Relaxed surfaces of Ti4C3N (R-3m)

Miller indices refer to the conventional cell with roughly a = 3.0 Å, c = 29.9 Å. A slab's termination, or an adsorbate's site, needn't be the most stable one. Unless it was free, the lattice is the bulk crystal's, which may come from another functional.

A (01-18) slab with F added as an adsorbate (24 C, 1 F, 8 N and 32 Ti atoms), relaxed in r2SCAN with the first 32 atoms held:
65
Lattice="6.0888 0 0 0 12.1711 0 0 0 21.2001" pbc="T T F"
C 0 0.035 6.119
C 3.044 0.035 6.119
C 0 6.046 6.066
C 3.044 6.046 6.066
C 0 9.129 6.06
C 3.044 9.129 6.06
N 0 3.022 6.162
N 3.044 3.022 6.162
Ti 1.522 4.553 6.221
Ti 4.567 4.553 6.221
Ti 1.522 7.591 6.176
Ti 4.567 7.591 6.176
Ti 1.522 10.642 6.189
Ti 4.567 10.642 6.189
Ti 1.522 1.512 6.278
Ti 4.567 1.512 6.278
N 1.522 1.515 8.261
N 4.567 1.515 8.261
Ti 0 3.074 8.313
Ti 3.044 3.074 8.313
C 1.522 4.539 8.261
C 4.567 4.539 8.261
Ti 0 6.093 8.291
Ti 3.044 6.093 8.291
C 1.522 7.597 8.252
C 4.567 7.597 8.252
Ti 0 9.106 8.271
Ti 3.044 9.106 8.271
C 1.522 10.661 8.26
C 4.567 10.661 8.26
Ti 0 12.127 8.296
Ti 3.044 12.127 8.296
N 3.044 0 10.444
Ti 1.501 1.528 10.431
Ti 4.588 1.528 10.431
C 0 3.013 10.444
C 3.044 3.013 10.433
Ti 1.522 4.575 10.427
Ti 4.567 4.575 10.427
C 0 6.085 10.443
C 3.044 6.085 10.443
Ti 1.522 7.594 10.406
Ti 4.567 7.594 10.406
C 0 9.149 10.438
C 3.044 9.149 10.431
Ti 1.504 10.632 10.407
Ti 4.585 10.632 10.407
N 0 12.169 10.405
Ti 3.044 12.168 12.433
Ti 3.044 3.037 12.508
Ti 0 3.053 12.516
Ti 0 6.096 12.52
Ti 3.044 6.094 12.518
Ti 0 9.127 12.482
Ti 3.044 9.139 12.469
N 1.54 10.65 12.513
N 4.548 10.65 12.513
C 1.534 1.488 12.572
C 4.555 1.488 12.572
C 1.522 4.554 12.631
C 4.567 4.554 12.631
C 1.521 7.637 12.625
C 4.568 7.637 12.625
Ti 0 12.169 12.783
F 0 11.978 14.569

A (01-18) slab (24 C, 8 N and 32 Ti atoms), relaxed in r2SCAN with the first 32 atoms held:
64
Lattice="6.0888 0 0 0 12.1711 0 0 0 21.2001" pbc="T T F"
C 0 0.035 6.119
C 3.044 0.035 6.119
C 0 6.046 6.066
C 3.044 6.046 6.066
C 0 9.129 6.06
C 3.044 9.129 6.06
N 0 3.022 6.162
N 3.044 3.022 6.162
Ti 1.522 4.553 6.221
Ti 4.567 4.553 6.221
Ti 1.522 7.591 6.176
Ti 4.567 7.591 6.176
Ti 1.522 10.642 6.189
Ti 4.567 10.642 6.189
Ti 1.522 1.512 6.278
Ti 4.567 1.512 6.278
N 1.522 1.515 8.261
N 4.567 1.515 8.261
Ti 0 3.074 8.313
Ti 3.044 3.074 8.313
C 1.522 4.539 8.261
C 4.567 4.539 8.261
Ti 0 6.093 8.291
Ti 3.044 6.093 8.291
C 1.522 7.597 8.252
C 4.567 7.597 8.252
Ti 0 9.106 8.271
Ti 3.044 9.106 8.271
C 1.522 10.661 8.26
C 4.567 10.661 8.26
Ti 0 12.127 8.296
Ti 3.044 12.127 8.296
Ti 1.522 1.553 10.402
Ti 4.567 1.553 10.402
C 0 3.02 10.439
C 3.044 3.02 10.439
Ti 1.522 4.575 10.429
Ti 4.566 4.575 10.429
C 0 6.085 10.447
C 3.044 6.085 10.447
Ti 1.522 7.588 10.409
Ti 4.567 7.588 10.409
C 0 9.142 10.438
C 3.044 9.142 10.438
Ti 1.522 10.607 10.387
Ti 4.567 10.607 10.387
N 0 12.166 10.437
N 3.044 12.166 10.438
Ti 0 0 12.42
Ti 3.044 12.168 12.42
Ti 0 3.04 12.51
Ti 3.044 3.04 12.51
Ti 0 6.091 12.523
Ti 3.044 6.091 12.524
Ti 0 9.129 12.478
Ti 3.044 9.13 12.478
N 1.523 10.659 12.536
N 4.566 10.659 12.536
C 1.522 1.475 12.579
C 4.567 1.475 12.579
C 1.522 4.551 12.639
C 4.567 4.551 12.639
C 1.522 7.636 12.633
C 4.567 7.636 12.633
